Relaxed crystal structures

NaV2O4F (Pmmn), relaxed in HSE06:
{"group": "Pmmn", "origin": 2, "cell": {"a": 3.534, "b": 11.659, "c": 5.056}, "sites": [["Na", "2a", 0.25, 0.25, 0.1079], ["V", "4e", 0.25, 0.5922, 0.4067], ["F", "2b", 0.25, 0.75, 0.5685], ["O", "4e", 0.25, 0.0735, 0.4492], ["O", "4e", 0.25, 0.6248, 0.1003]]}

CeMgV2O8 (C2/m), relaxed in HSE06:
{"group": "C2/m", "cell": {"a": 8.544, "b": 5.726, "c": 6.765, "beta": 91.11}, "sites": [["Mg", "2a", 0, 0, 0], ["Ce", "2c", 0, 0, 0.5], ["V", "4i", 0.3586, 0, 0.2381], ["O", "4i", 0.2358, 0, 0.0536], ["O", "4i", 0.2575, 0, 0.4499], ["O", "8j", 0.4708, 0.2568, 0.2388]]}

YbAlV2O8 (C2/m), relaxed in HSE06:
{"group": "C2/m", "cell": {"a": 8.333, "b": 5.565, "c": 6.48, "beta": 90.27}, "sites": [["Al", "2a", 0, 0, 0], ["Yb", "2c", 0, 0, 0.5], ["V", "4i", 0.3591, 0, 0.2277], ["O", "4i", 0.2219, 0, 0.0455], ["O", "4i", 0.2673, 0, 0.4524], ["O", "8j", 0.4741, 0.265, 0.2167]]}

CeZnV2O8 (C2/m), relaxed in HSE06:
{"group": "C2/m", "cell": {"a": 8.547, "b": 5.764, "c": 6.784, "beta": 91.92}, "sites": [["Zn", "2a", 0, 0, 0], ["Ce", "2c", 0, 0, 0.5], ["V", "4i", 0.3563, 0, 0.2398], ["O", "4i", 0.2317, 0, 0.0538], ["O", "4i", 0.2564, 0, 0.4496], ["O", "8j", 0.4693, 0.2536, 0.2428]]}

LiCe2AlV4O16 (C2/m), relaxed in HSE06:
{"group": "C2/m", "cell": {"a": 8.508, "b": 5.686, "c": 13.568, "beta": 91.92}, "sites": [["Li", "2a", 0, 0, 0], ["Al", "2c", 0, 0, 0.5], ["Ce", "4i", -0.0091, 0, 0.2511], ["V", "4i", 0.3448, 0, 0.1289], ["V", "4i", 0.6362, 0, 0.3925], ["O", "4i", 0.2267, 0, 0.0351], ["O", "4i", 0.242, 0, 0.236], ["O", "8j", 0.4602, 0.2529, 0.1343], ["O", "4i", 0.7811, 0, 0.4755], ["O", "4i", 0.7177, 0, 0.2841], ["O", "8j", 0.5253, 0.2633, 0.3984]]}

CaCeV2O8 (I-4m2), relaxed in HSE06:
{"group": "I-4m2", "cell": {"a": 7.19, "c": 6.302}, "sites": [["Ce", "2a", 0, 0, 0], ["Ca", "2c", 0, 0.5, 0.25], ["V", "2b", 0, 0, 0.5], ["V", "2d", 0, 0.5, 0.75], ["O", "8i", 0.1768, 0, 0.6779], ["O", "8i", 0.3133, 0, 0.0853]]}

AlVSiO5 (Pnma), relaxed in HSE06:
{"group": "Pbnm", "cell": {"a": 7.713, "b": 7.857, "c": 5.893}, "sites": [["V", "4a", 0, 0, 0], ["Al", "4c", 0.1352, 0.3479, 0.25], ["Si", "4c", 0.1507, 0.3437, 0.75], ["O", "4c", 0.3521, 0.4033, 0.75], ["O", "4c", 0.3447, 0.4343, 0.25], ["O", "4c", 0.4749, 0.0024, 0.75], ["O", "8d", 0.1197, 0.2318, 0.5153]]}

AlGeVO5 (Pnma), relaxed in r2SCAN:
{"group": "Pbnm", "cell": {"a": 7.86, "b": 7.967, "c": 6.041}, "sites": [["V", "4a", 0, 0, 0], ["Al", "4c", 0.1503, 0.3432, 0.25], ["Ge", "4c", 0.1418, 0.3417, 0.75], ["O", "4c", 0.3501, 0.4171, 0.75], ["O", "4c", 0.3585, 0.4204, 0.25], ["O", "4c", 0.5082, -0.0053, 0.75], ["O", "8d", 0.123, 0.2241, 0.5001]]}

GaGeVO5 (Pnma), relaxed in r2SCAN:
{"group": "Pbnm", "cell": {"a": 7.949, "b": 8.007, "c": 6.119}, "sites": [["V", "4a", 0, 0, 0], ["Ga", "4c", 0.1417, 0.3454, 0.25], ["Ge", "4c", 0.1554, 0.3396, 0.75], ["O", "4c", 0.3648, 0.404, 0.75], ["O", "4c", 0.3552, 0.4296, 0.25], ["O", "4c", 0.4669, 0.0141, 0.75], ["O", "8d", 0.1241, 0.22, 0.5093]]}

GaVSiO5 (Pnma), relaxed in HSE06:
{"group": "Pbnm", "cell": {"a": 7.787, "b": 7.915, "c": 5.965}, "sites": [["V", "4a", 0, 0, 0], ["Ga", "4c", 0.1314, 0.3492, 0.25], ["Si", "4c", 0.1584, 0.3403, 0.75], ["O", "4c", 0.3591, 0.3957, 0.75], ["O", "4c", 0.3476, 0.4393, 0.25], ["O", "4c", 0.4574, 0.0044, 0.75], ["O", "8d", 0.121, 0.2274, 0.5222]]}
